Relaxed surfaces of LiCrTiO4 (P4322)

Miller indices refer to the conventional cell with roughly a = 5.9 Å, c = 8.3 Å. A slab's termination, or an adsorbate's site, needn't be the most stable one. Unless it was free, the lattice is the bulk crystal's, which may come from another functional.

A (001) slab (8 Cr, 8 Li, 32 O and 8 Ti atoms), relaxed in r2SCAN+U:
56
Lattice="8.323 0 0 0 8.323 0 0 0 23.0115" pbc="T T F"
Li 4.21 2.048 6.492
O 0.871 2.972 7.026
O 4.968 7.154 7.016
O 7.387 1.192 7.078
O 3.246 5.295 7.083
O 5.368 3.244 7.187
Cr 5.165 5.242 7.234
O 3.015 0.915 7.257
Cr 0.986 1.04 7.251
Ti 7.395 3.003 7.335
O 7.167 5.063 7.285
Ti 3.139 7.092 7.347
O 1.218 7.419 7.255
Li 6.236 8.278 8.025
Li 2.023 4.168 8.051
O 1.165 0.967 9.148
O 5.322 5.13 9.132
Ti 7.293 5.329 9.116
Ti 3.151 1.136 9.191
Cr 5.205 3.154 9.206
O 7.208 3.239 9.174
Cr 1.031 7.323 9.221
O 3.027 7.382 9.19
O 5.077 1.161 9.316
O 3.218 3.033 9.274
O 0.921 5.321 9.336
O 7.366 7.215 9.313
Li 8.309 2.047 10.251
Li 4.161 6.209 10.258
O 3.225 1.16 11.175
O 5.103 3.054 11.198
O 7.391 5.322 11.194
O 0.925 7.194 11.239
O 1.115 3.221 11.323
Cr 3.114 3.162 11.289
Ti 0.994 5.296 11.318
Cr 7.263 7.314 11.304
O 5.259 7.402 11.337
O 7.146 0.967 11.377
Ti 5.177 1.168 11.393
O 2.979 5.129 11.361
Li 2.124 0.009 12.453
Li 6.238 4.121 12.488
O 5.303 0.904 13.225
Ti 1.008 2.929 13.166
Ti 5.071 7.166 13.177
Cr 7.303 1.082 13.274
O 2.928 3.259 13.256
O 1.132 5.08 13.252
Cr 3.159 5.202 13.256
O 7.102 7.408 13.323
O 0.901 1.132 13.43
O 5.081 5.356 13.432
O 7.503 2.992 13.499
O 3.273 7.136 13.489
Li 8.3 6.253 14.019

A (001) slab with H added as an adsorbate (8 Cr, 1 H, 8 Li, 32 O and 8 Ti atoms, net moment 1 μB), relaxed in r2SCAN+U with the first 15 atoms held:
57
Lattice="8.323 0 0 0 8.323 0 0 0 23.0115" pbc="T T F"
Li 4.21 2.048 6.492
O 0.871 2.972 7.026
O 4.968 7.154 7.016
O 7.387 1.192 7.078
O 3.246 5.295 7.083
O 5.368 3.244 7.187
Cr 5.165 5.242 7.234
O 3.015 0.915 7.257
Cr 0.986 1.04 7.251
Ti 7.395 3.003 7.335
O 7.167 5.063 7.285
Ti 3.139 7.092 7.347
O 1.218 7.419 7.255
Li 6.236 8.278 8.025
Li 2.023 4.168 8.051
O 5.314 5.125 9.129
Ti 7.306 5.331 9.136
O 1.17 0.979 9.152
Ti 3.134 1.118 9.183
Cr 5.209 3.161 9.197
O 7.207 3.227 9.176
Cr 1.029 7.325 9.236
O 3.037 7.387 9.196
O 5.086 1.156 9.313
O 3.213 3.029 9.283
O 0.928 5.34 9.286
O 7.371 7.225 9.314
Li 8.315 2.051 10.26
Li 4.163 6.191 10.273
O 3.242 1.15 11.172
O 5.105 3.041 11.193
O 7.384 5.314 11.162
Ti 5.216 1.146 11.326
Cr 3.129 3.137 11.262
Ti 1.087 5.233 11.258
O 0.94 7.199 11.267
Cr 7.292 7.282 11.297
O 5.269 7.393 11.347
O 7.162 0.957 11.38
O 1.131 3.173 11.391
O 3.038 5.078 11.431
Li 2.129 0.072 12.412
Li 6.252 4.224 12.392
O 5.28 0.925 13.219
Ti 0.848 3.019 13.225
Ti 5.1 7.178 13.186
Cr 7.286 1.056 13.276
O 3.067 3.149 13.315
O 7.129 7.412 13.33
O 7.395 2.992 13.417
O 1.202 4.97 13.389
Cr 3.216 5.219 13.358
O 0.878 1.187 13.548
O 5.128 5.384 13.482
O 3.273 7.144 13.503
H 3.73 2.521 13.645
Li 0.412 6.609 13.789

A (001) slab with H added as an adsorbate (8 Cr, 1 H, 8 Li, 32 O and 8 Ti atoms, net moment 1 μB), relaxed in r2SCAN+U with the first 15 atoms held:
57
Lattice="8.323 0 0 0 8.323 0 0 0 23.0115" pbc="T T F"
Li 4.21 2.048 6.492
O 0.871 2.972 7.026
O 4.968 7.154 7.016
O 7.387 1.192 7.078
O 3.246 5.295 7.083
O 5.368 3.244 7.187
Cr 5.165 5.242 7.234
O 3.015 0.915 7.257
Cr 0.986 1.04 7.251
Ti 7.395 3.003 7.335
O 7.167 5.063 7.285
Ti 3.139 7.092 7.347
O 1.218 7.419 7.255
Li 6.236 8.278 8.025
Li 2.023 4.168 8.051
O 1.153 0.957 9.147
O 5.328 5.138 9.135
Ti 7.291 5.323 9.116
Ti 3.135 1.14 9.203
O 5.093 1.17 9.207
Cr 5.205 3.161 9.194
O 7.215 3.239 9.177
Cr 1.041 7.317 9.237
O 3.032 7.373 9.196
O 3.22 3.04 9.285
O 0.934 5.312 9.344
O 7.378 7.207 9.342
Li 8.306 2.026 10.272
Li 4.158 6.191 10.265
O 3.201 1.142 11.147
Ti 5.248 1.09 11.197
O 5.125 3.02 11.186
O 7.407 5.288 11.194
Cr 3.152 3.122 11.293
Ti 1.006 5.235 11.304
O 0.943 7.153 11.311
Cr 7.283 7.287 11.338
O 7.189 0.929 11.443
O 1.131 3.19 11.355
O 3.001 5.095 11.371
O 5.279 7.358 11.392
Li 2.219 0.054 12.376
Li 6.301 4.101 12.46
Ti 1.028 2.924 13.199
Ti 5.116 7.065 13.224
O 2.989 3.191 13.29
O 1.174 5.063 13.26
Cr 3.166 5.15 13.259
O 5.267 0.927 13.386
Cr 7.34 1.084 13.352
O 5.094 5.289 13.432
O 7.1 7.408 13.36
O 0.948 1.1 13.461
O 7.545 2.987 13.543
O 3.294 7.097 13.516
H 4.621 1.573 13.71
Li 0.514 6.781 13.724

A (001) slab with H added as an adsorbate (8 Cr, 1 H, 8 Li, 32 O and 8 Ti atoms, net moment 1 μB), relaxed in r2SCAN+U with the first 15 atoms held:
57
Lattice="8.323 0 0 0 8.323 0 0 0 23.0115" pbc="T T F"
Li 4.21 2.048 6.492
O 0.871 2.972 7.026
O 4.968 7.154 7.016
O 7.387 1.192 7.078
O 3.246 5.295 7.083
O 5.368 3.244 7.187
Cr 5.165 5.242 7.234
O 3.015 0.915 7.257
Cr 0.986 1.04 7.251
Ti 7.395 3.003 7.335
O 7.167 5.063 7.285
Ti 3.139 7.092 7.347
O 1.218 7.419 7.255
Li 6.236 8.278 8.025
Li 2.023 4.168 8.051
O 5.325 5.13 9.128
Ti 7.324 5.336 9.105
O 1.17 0.974 9.153
Ti 3.142 1.14 9.176
Cr 5.209 3.163 9.196
O 7.212 3.238 9.172
Cr 1.039 7.317 9.25
O 3.035 7.392 9.192
O 5.08 1.164 9.32
O 3.217 3.039 9.262
O 0.917 5.329 9.346
O 7.374 7.224 9.302
Li 4.148 6.207 10.244
Li 0.011 2.077 10.278
O 3.226 1.18 11.164
O 5.101 3.061 11.185
O 7.364 5.325 11.178
Cr 3.106 3.182 11.265
O 0.913 7.191 11.282
Cr 7.269 7.313 11.282
O 5.253 7.405 11.329
O 7.14 0.985 11.377
Ti 5.179 1.177 11.366
O 1.117 3.247 11.376
O 2.974 5.137 11.356
Ti 0.952 5.195 11.396
Li 2.173 0.1 12.337
Li 6.198 4.229 12.321
O 5.288 0.882 13.225
Cr 3.167 5.232 13.243
Ti 5.082 7.17 13.162
Cr 7.27 1.005 13.276
O 3.008 3.266 13.256
O 1.169 5.17 13.287
O 7.129 7.396 13.291
Ti 1.162 2.911 13.351
O 5.088 5.363 13.442
O 3.254 7.163 13.449
O 7.35 3.017 13.513
O 0.828 1.044 13.567
Li 0.663 7.037 13.643
H 6.899 3.354 14.293

A (001) slab with H added as an adsorbate (8 Cr, 1 H, 8 Li, 32 O and 8 Ti atoms, net moment 1 μB), relaxed in r2SCAN+U with the first 15 atoms held:
57
Lattice="8.323 0 0 0 8.323 0 0 0 23.0115" pbc="T T F"
Li 4.21 2.048 6.492
O 0.871 2.972 7.026
O 4.968 7.154 7.016
O 7.387 1.192 7.078
O 3.246 5.295 7.083
O 5.368 3.244 7.187
Cr 5.165 5.242 7.234
O 3.015 0.915 7.257
Cr 0.986 1.04 7.251
Ti 7.395 3.003 7.335
O 7.167 5.063 7.285
Ti 3.139 7.092 7.347
O 1.218 7.419 7.255
Li 6.236 8.278 8.025
Li 2.023 4.168 8.051
O 1.165 0.963 9.146
O 5.323 5.133 9.132
Ti 7.293 5.335 9.109
Ti 3.162 1.127 9.205
Cr 5.203 3.155 9.198
O 7.209 3.243 9.172
Cr 1.036 7.327 9.23
O 3.029 7.379 9.193
O 5.074 1.166 9.291
O 3.214 3.04 9.276
O 0.928 5.319 9.35
O 7.377 7.211 9.303
Li 8.303 2.03 10.242
Li 4.149 6.206 10.257
O 3.228 1.171 11.153
O 5.097 3.061 11.193
O 7.386 5.319 11.181
O 7.11 0.966 11.272
Cr 3.122 3.143 11.266
Ti 0.983 5.287 11.321
O 0.93 7.192 11.295
Cr 7.257 7.334 11.306
O 5.257 7.387 11.342
Ti 5.281 1.16 11.378
O 1.095 3.2 11.374
O 2.971 5.11 11.358
Li 6.184 4.249 12.321
Li 2.218 0.126 12.407
O 5.235 0.857 13.238
Ti 1.097 2.95 13.207
Cr 3.158 5.211 13.249
Ti 5.086 7.178 13.181
O 2.928 3.228 13.271
O 1.133 5.092 13.262
O 7.107 7.36 13.309
O 5.063 5.34 13.45
O 0.903 1.185 13.496
O 3.233 7.118 13.467
Cr 7.225 1.03 13.556
O 7.432 3.09 13.698
Li 0.57 6.89 13.69
H 6.977 3.601 14.375

A (001) slab with H added as an adsorbate (8 Cr, 1 H, 8 Li, 32 O and 8 Ti atoms, net moment 1 μB), relaxed in r2SCAN+U with the first 15 atoms held:
57
Lattice="8.323 0 0 0 8.323 0 0 0 23.0115" pbc="T T F"
Li 4.21 2.048 6.492
O 0.871 2.972 7.026
O 4.968 7.154 7.016
O 7.387 1.192 7.078
O 3.246 5.295 7.083
O 5.368 3.244 7.187
Cr 5.165 5.242 7.234
O 3.015 0.915 7.257
Cr 0.986 1.04 7.251
Ti 7.395 3.003 7.335
O 7.167 5.063 7.285
Ti 3.139 7.092 7.347
O 1.218 7.419 7.255
Li 6.236 8.278 8.025
Li 2.023 4.168 8.051
O 1.163 0.962 9.145
O 5.322 5.136 9.133
Ti 7.29 5.328 9.116
Ti 3.149 1.117 9.215
Cr 5.198 3.161 9.196
O 7.204 3.242 9.172
Cr 1.034 7.322 9.23
O 3.03 7.378 9.194
O 5.071 1.172 9.285
O 3.205 3.04 9.272
O 0.932 5.315 9.345
O 7.375 7.202 9.304
Li 8.317 2.053 10.248
Li 4.16 6.209 10.266
O 7.126 0.951 11.244
O 3.221 1.172 11.153
Cr 3.116 3.14 11.242
O 5.092 3.066 11.187
O 7.402 5.316 11.194
Ti 5.311 1.171 11.337
Ti 0.998 5.27 11.309
O 0.936 7.183 11.271
Cr 7.27 7.325 11.305
O 5.267 7.404 11.339
O 1.111 3.223 11.366
O 2.988 5.108 11.369
Li 2.139 0.108 12.429
Li 6.234 4.217 12.459
O 5.21 0.915 13.226
Ti 0.826 2.976 13.222
Ti 5.094 7.221 13.177
O 3.041 3.204 13.294
O 1.182 5.054 13.285
Cr 3.188 5.262 13.252
O 7.094 7.372 13.319
Cr 7.236 1.054 13.546
O 7.412 3.058 13.491
O 5.061 5.392 13.46
O 3.236 7.143 13.458
O 0.927 1.209 13.557
H 3.708 2.586 13.634
Li 0.367 6.645 13.871

A (001) slab with H added as an adsorbate (8 Cr, 1 H, 8 Li, 32 O and 8 Ti atoms, net moment 1 μB), relaxed in r2SCAN+U with the first 15 atoms held:
57
Lattice="8.323 0 0 0 8.323 0 0 0 23.0115" pbc="T T F"
Li 4.21 2.048 6.492
O 0.871 2.972 7.026
O 4.968 7.154 7.016
O 7.387 1.192 7.078
O 3.246 5.295 7.083
O 5.368 3.244 7.187
Cr 5.165 5.242 7.234
O 3.015 0.915 7.257
Cr 0.986 1.04 7.251
Ti 7.395 3.003 7.335
O 7.167 5.063 7.285
Ti 3.139 7.092 7.347
O 1.218 7.419 7.255
Li 6.236 8.278 8.025
Li 2.023 4.168 8.051
O 5.324 5.133 9.132
Ti 7.316 5.326 9.118
O 1.155 0.965 9.152
Ti 3.089 1.145 9.207
Cr 5.205 3.176 9.192
O 7.208 3.235 9.171
Cr 1.037 7.302 9.238
O 3.032 7.382 9.193
O 5.089 1.164 9.26
O 3.22 3.034 9.278
O 0.927 5.314 9.335
O 7.376 7.203 9.316
Li 8.321 2.062 10.269
Li 4.158 6.199 10.265
O 3.259 1.144 11.139
Ti 5.328 1.131 11.165
O 5.136 3.018 11.191
O 7.399 5.301 11.193
O 7.129 0.937 11.265
Cr 3.145 3.134 11.301
O 0.94 7.171 11.28
Cr 7.279 7.304 11.317
O 1.138 3.192 11.366
O 2.996 5.098 11.357
Ti 0.991 5.235 11.366
O 5.277 7.4 11.356
Li 2.24 0.045 12.349
Li 6.351 4.124 12.521
Ti 1.025 2.846 13.226
O 1.178 5.136 13.248
Cr 3.164 5.175 13.249
Ti 5.121 7.081 13.192
O 5.222 0.98 13.297
O 2.986 3.213 13.283
O 7.073 7.405 13.332
O 5.091 5.305 13.391
O 0.965 1.047 13.465
O 3.292 7.115 13.498
Cr 7.291 1.083 13.562
H 4.556 1.602 13.636
O 7.594 3.039 13.598
Li 0.585 6.963 13.706

A (001) slab with H added as an adsorbate (8 Cr, 1 H, 8 Li, 32 O and 8 Ti atoms, net moment 1 μB), relaxed in r2SCAN+U with the first 15 atoms held:
57
Lattice="8.323 0 0 0 8.323 0 0 0 23.0115" pbc="T T F"
Li 4.21 2.048 6.492
O 0.871 2.972 7.026
O 4.968 7.154 7.016
O 7.387 1.192 7.078
O 3.246 5.295 7.083
O 5.368 3.244 7.187
Cr 5.165 5.242 7.234
O 3.015 0.915 7.257
Cr 0.986 1.04 7.251
Ti 7.395 3.003 7.335
O 7.167 5.063 7.285
Ti 3.139 7.092 7.347
O 1.218 7.419 7.255
Li 6.236 8.278 8.025
Li 2.023 4.168 8.051
O 1.164 0.97 9.15
O 5.317 5.125 9.13
Ti 7.291 5.327 9.144
Ti 3.145 1.116 9.184
Cr 5.203 3.154 9.196
O 7.203 3.229 9.174
Cr 1.027 7.327 9.221
O 3.028 7.386 9.19
O 5.078 1.154 9.306
O 3.209 3.021 9.262
O 0.924 5.332 9.315
O 7.369 7.218 9.314
Li 8.306 2.053 10.249
Li 4.167 6.205 10.265
O 3.226 1.159 11.17
O 5.089 3.046 11.182
Cr 3.117 3.155 11.238
O 2.962 5.086 11.248
O 7.404 5.323 11.169
O 1.11 3.221 11.343
Ti 1.13 5.301 11.276
O 0.941 7.194 11.269
Cr 7.269 7.289 11.308
O 5.265 7.401 11.349
O 7.15 0.962 11.372
Ti 5.195 1.14 11.354
Li 6.224 4.235 12.398
Li 2.134 0.075 12.462
O 5.275 0.953 13.217
Ti 0.825 3.033 13.172
Ti 5.061 7.157 13.211
Cr 7.272 1.069 13.266
O 3.013 3.157 13.294
O 1.135 5.006 13.301
O 7.123 7.435 13.327
O 7.38 3.008 13.399
O 0.868 1.216 13.508
Cr 3.174 5.214 13.538
O 5.137 5.391 13.498
O 3.274 7.201 13.533
H 3.636 2.506 13.648
Li 0.299 6.546 13.901

A (001) slab with H added as an adsorbate (8 Cr, 1 H, 8 Li, 32 O and 8 Ti atoms, net moment 1 μB), relaxed in r2SCAN+U with the first 15 atoms held:
57
Lattice="8.323 0 0 0 8.323 0 0 0 23.0115" pbc="T T F"
Li 4.21 2.048 6.492
O 0.871 2.972 7.026
O 4.968 7.154 7.016
O 7.387 1.192 7.078
O 3.246 5.295 7.083
O 5.368 3.244 7.187
Cr 5.165 5.242 7.234
O 3.015 0.915 7.257
Cr 0.986 1.04 7.251
Ti 7.395 3.003 7.335
O 7.167 5.063 7.285
Ti 3.139 7.092 7.347
O 1.218 7.419 7.255
Li 6.236 8.278 8.025
Li 2.023 4.168 8.051
O 1.163 0.962 9.146
O 5.323 5.136 9.132
Ti 7.293 5.328 9.115
Ti 3.15 1.119 9.21
Cr 5.199 3.163 9.195
O 7.205 3.242 9.171
Cr 1.035 7.322 9.232
O 3.031 7.379 9.194
O 5.071 1.172 9.284
O 3.206 3.042 9.271
O 0.932 5.317 9.348
O 7.377 7.202 9.304
Li 8.316 2.05 10.248
Li 4.158 6.209 10.266
O 3.221 1.175 11.148
O 7.123 0.951 11.244
Cr 3.116 3.142 11.241
O 5.092 3.066 11.187
O 7.401 5.315 11.193
Ti 5.31 1.171 11.335
Ti 0.996 5.266 11.316
O 0.932 7.183 11.288
Cr 7.266 7.323 11.305
O 5.264 7.403 11.341
O 1.109 3.22 11.37
O 2.988 5.107 11.366
Li 2.159 0.125 12.404
Li 6.242 4.223 12.465
O 5.204 0.918 13.226
Ti 0.83 2.971 13.224
Ti 5.094 7.221 13.18
O 3.039 3.202 13.295
O 1.183 5.055 13.28
Cr 3.189 5.261 13.253
O 7.093 7.377 13.314
Cr 7.23 1.056 13.544
O 0.924 1.195 13.544
O 7.417 3.057 13.496
O 5.061 5.394 13.461
O 3.227 7.143 13.454
H 3.71 2.588 13.636
Li 0.488 6.784 13.771

A (001) slab (8 Cr, 8 Li, 32 O and 8 Ti atoms), relaxed in r2SCAN+U with the first 15 atoms held:
56
Lattice="8.323 0 0 0 8.323 0 0 0 23.0115" pbc="T T F"
Li 4.21 2.048 6.492
O 0.871 2.972 7.026
O 4.968 7.154 7.016
O 7.387 1.192 7.078
O 3.246 5.295 7.083
O 5.368 3.244 7.187
Cr 5.165 5.242 7.234
O 3.015 0.915 7.257
Cr 0.986 1.04 7.251
Ti 7.395 3.003 7.335
O 7.167 5.063 7.285
Ti 3.139 7.092 7.347
O 1.218 7.419 7.255
Li 6.236 8.278 8.025
Li 2.023 4.168 8.051
O 1.17 0.967 9.15
O 5.322 5.131 9.129
Ti 7.3 5.334 9.113
Ti 3.156 1.141 9.181
Cr 5.208 3.16 9.208
O 7.21 3.237 9.172
Cr 1.035 7.321 9.23
O 3.031 7.386 9.191
O 5.082 1.165 9.314
O 3.22 3.036 9.273
O 0.92 5.323 9.333
O 7.371 7.218 9.307
Li 8.307 2.047 10.248
Li 4.159 6.204 10.259
O 3.234 1.171 11.165
O 5.105 3.059 11.202
O 7.379 5.315 11.177
O 1.111 3.207 11.34
Cr 3.115 3.167 11.289
O 2.97 5.124 11.347
Ti 0.973 5.268 11.334
O 0.92 7.187 11.274
Cr 7.253 7.308 11.299
O 5.254 7.399 11.344
O 7.145 0.965 11.367
Ti 5.185 1.177 11.387
Li 2.209 0.075 12.353
Li 6.274 4.155 12.538
O 5.303 0.908 13.222
Ti 1.009 2.904 13.185
O 1.131 5.116 13.236
Cr 3.148 5.205 13.241
Ti 5.082 7.16 13.185
Cr 7.292 1.071 13.265
O 2.919 3.261 13.26
O 7.122 7.408 13.302
O 0.908 1.079 13.413
O 5.063 5.362 13.43
O 7.518 2.971 13.507
O 3.249 7.146 13.459
Li 0.586 6.916 13.694
